Relaxed crystal structures

Na3O(NO2) (P-421m), relaxed in r2SCAN:
{"group": "P-42_1m", "cell": {"a": 6.38, "c": 4.591}, "sites": [["Na", "2a", 0, 0, 0], ["Na", "4e", 0.2213, 0.7213, 0.4887], ["N", "2c", 0, 0.5, 0.1192], ["O", "2b", 0, 0, 0.5], ["O", "4e", 0.118, 0.618, 0.9727]]}

Na3VO4 (P-421c), relaxed in r2SCAN:
{"group": "P-42_1c", "cell": {"a": 5.74, "c": 6.232}, "sites": [["Na", "4d", 0, 0.5, 0.3587], ["Na", "2a", 0, 0, 0], ["V", "2b", 0, 0, 0.5], ["O", "8e", 0.2984, 0.3557, 0.154]]}

Na3NO4 (P-421c), relaxed in r2SCAN:
{"group": "P-42_1c", "cell": {"a": 5.448, "c": 5.896}, "sites": [["Na", "4d", 0, 0.5, 0.3567], ["Na", "2a", 0, 0, 0], ["N", "2b", 0, 0, 0.5], ["O", "8e", 0.327, 0.3835, 0.1346]]}

Na3NO4 (P21), relaxed in r2SCAN:
{"group": "P2_1", "cell": {"a": 5.513, "b": 5.415, "c": 5.88, "beta": 92.23}, "sites": [["Na", "2a", 0.1796, 0, 0.2505], ["Na", "2a", 0.2689, 0.4979, 0.1119], ["Na", "2a", 0.285, 0.5054, 0.6096], ["N", "2a", 0.2291, 0.9976, 0.7517], ["O", "2a", 0.0519, 0.8691, 0.6266], ["O", "2a", 0.1206, 0.1843, 0.8733], ["O", "2a", 0.3493, 0.8371, 0.8994], ["O", "2a", 0.3947, 0.0987, 0.6066]]}

Na3NO4 (R3c), relaxed in r2SCAN:
{"group": "R3c", "cell": {"a": 8.018, "c": 9.722}, "sites": [["Na", "18b", 0.2917, 0.0595, 0.1667], ["N", "6a", 0, 0, -0.0596], ["O", "6a", 0, 0, 0.081], ["O", "18b", 0.1845, 0.1261, 0.8924]]}

Na3NO4 (R3c), relaxed in PBEsol:
{"group": "R3c", "cell": {"a": 8.051, "c": 9.652}, "sites": [["Na", "18b", 0.0589, 0.2676, 0], ["N", "6a", 0, 0, 0.2203], ["O", "6a", 0, 0, 0.3634], ["O", "18b", 0.1815, 0.0521, 0.6718]]}
